Relaxed crystal structures

K2LiCrF6 (P4/mmm), relaxed in r2SCAN+U:
{"group": "P4/mmm", "cell": {"a": 5.725, "c": 3.908}, "sites": [["K", "2e", 0, 0.5, 0.5], ["Li", "1c", 0.5, 0.5, 0], ["Cr", "1a", 0, 0, 0], ["F", "1b", 0, 0, 0.5], ["F", "1d", 0.5, 0.5, 0.5], ["F", "4j", 0.2331, 0.2331, 0]]}

K2NaCrF6 (P4/mmm), relaxed in r2SCAN+U:
{"group": "P4/mmm", "cell": {"a": 5.88, "c": 4.072}, "sites": [["K", "2e", 0, 0.5, 0.5], ["Na", "1c", 0.5, 0.5, 0], ["Cr", "1a", 0, 0, 0], ["F", "1b", 0, 0, 0.5], ["F", "1d", 0.5, 0.5, 0.5], ["F", "4j", 0.2258, 0.2258, 0]]}

K2NaCrF6 (P4/mmm), relaxed in r2SCAN+U:
{"group": "P4/mmm", "cell": {"a": 4.062, "c": 8.618}, "sites": [["K", "2h", 0.5, 0.5, 0.3038], ["Na", "1b", 0, 0, 0.5], ["Cr", "1a", 0, 0, 0], ["F", "2f", 0, 0.5, 0], ["F", "2e", 0, 0.5, 0.5], ["F", "2g", 0, 0, 0.2148]]}

KLi2CrF6 (P4mm), relaxed in r2SCAN+U:
{"group": "P4mm", "cell": {"a": 3.811, "c": 8.71}, "sites": [["K", "1b", 0.5, 0.5, 0.762], ["Li", "1a", 0, 0, 0.4838], ["Li", "1b", 0.5, 0.5, 0.4459], ["Cr", "1a", 0, 0, 0.0518], ["F", "2c", 0.5, 0, 0.0408], ["F", "2c", 0.5, 0, 0.5169], ["F", "1a", 0, 0, 0.2638], ["F", "1a", 0, 0, 0.8323]]}

KNa2CrF6 (P4mm), relaxed in r2SCAN+U:
{"group": "P4mm", "cell": {"a": 4.03, "c": 8.503}, "sites": [["K", "1b", 0.5, 0.5, 0.72], ["Na", "1a", 0, 0, 0.5042], ["Na", "1b", 0.5, 0.5, 0.3639], ["Cr", "1a", 0, 0, 0.0089], ["F", "2c", 0.5, 0, 1.0015], ["F", "2c", 0.5, 0, 0.4995], ["F", "1a", 0, 0, 0.2247], ["F", "1a", 0, 0, 0.7883]]}

K2LiCrF6 (P4/mmm), relaxed in HSE06:
{"group": "P4/mmm", "cell": {"a": 5.841, "c": 3.892}, "sites": [["K", "2e", 0, 0.5, 0.5], ["Li", "1c", 0.5, 0.5, 0], ["Cr", "1a", 0, 0, 0], ["F", "1b", 0, 0, 0.5], ["F", "1d", 0.5, 0.5, 0.5], ["F", "4j", 0.2281, 0.2281, 0]]}
